Relaxed structures: Fm-3m TbTe(100) on Fm-3m TiN(100)

1 cell of TbTe(100) on 2 of TiN(100), with [01-1] along [001]; the film is strained by −2.6% and −2.6% in the plane and +0.6% along its normal. The learned potential PET-MAD placed the film on the substrate, for up to three pairs of terminations. DFT then relaxed up to 6 Å on each side of the interface, with the rest of the substrate held and the rest of the film rigid, and the same atoms of each slab alone.

The interface (12 N, 4 Tb, 4 Te and 12 Ti atoms), relaxed in r2SCAN+rVV10:
32
Lattice="2.9929 2.9929 0 -2.9929 2.9929 0 0 0 38.4" pbc="T T F"
N -2.991 2.993 7.294
N 0.001 2.993 7.294
Ti -1.496 4.487 7.476
Ti 1.497 4.487 7.476
Ti -0.002 2.991 9.477
Ti 2.991 2.991 9.477
N -1.497 4.488 9.457
N 1.496 4.488 9.457
Ti 1.494 1.496 11.557
N 0 2.992 11.587
Ti 1.494 4.489 11.557
N 0 5.984 11.587
N 1.495 1.496 13.643
Ti -0.001 2.992 13.714
Ti 2.991 2.993 13.714
N 1.494 4.489 13.668
Ti 1.495 1.496 15.758
N -0.002 2.992 15.822
N 2.992 2.992 15.822
Ti 1.495 4.488 15.783
N 1.495 1.496 17.849
Ti -0.001 2.992 17.811
Ti 2.992 2.992 17.811
N 1.495 4.489 18.129
Tb -1.495 1.495 20.53
Te -1.494 4.488 21.033
Te -1.491 1.495 23.976
Tb -1.491 4.488 24.06
Te -1.491 4.488 27.079
Tb -1.49 1.493 27.832
Tb -1.494 4.49 30.112
Te -1.493 1.499 30.939

The strained slab of Fm-3m TbTe(100) alone (4 Tb and 4 Te atoms), relaxed in r2SCAN+rVV10:
8
Lattice="2.9929 2.9929 0 -2.9929 2.9929 0 0 0 24" pbc="T T F"
Te -1.5 4.481 6.878
Tb 1.493 4.481 7.675
Tb -1.499 4.481 10.023
Te 1.494 4.481 10.713
Te -1.499 4.485 13.289
Tb 1.496 4.483 14.042
Tb 1.492 1.494 16.322
Te 1.493 4.489 17.148
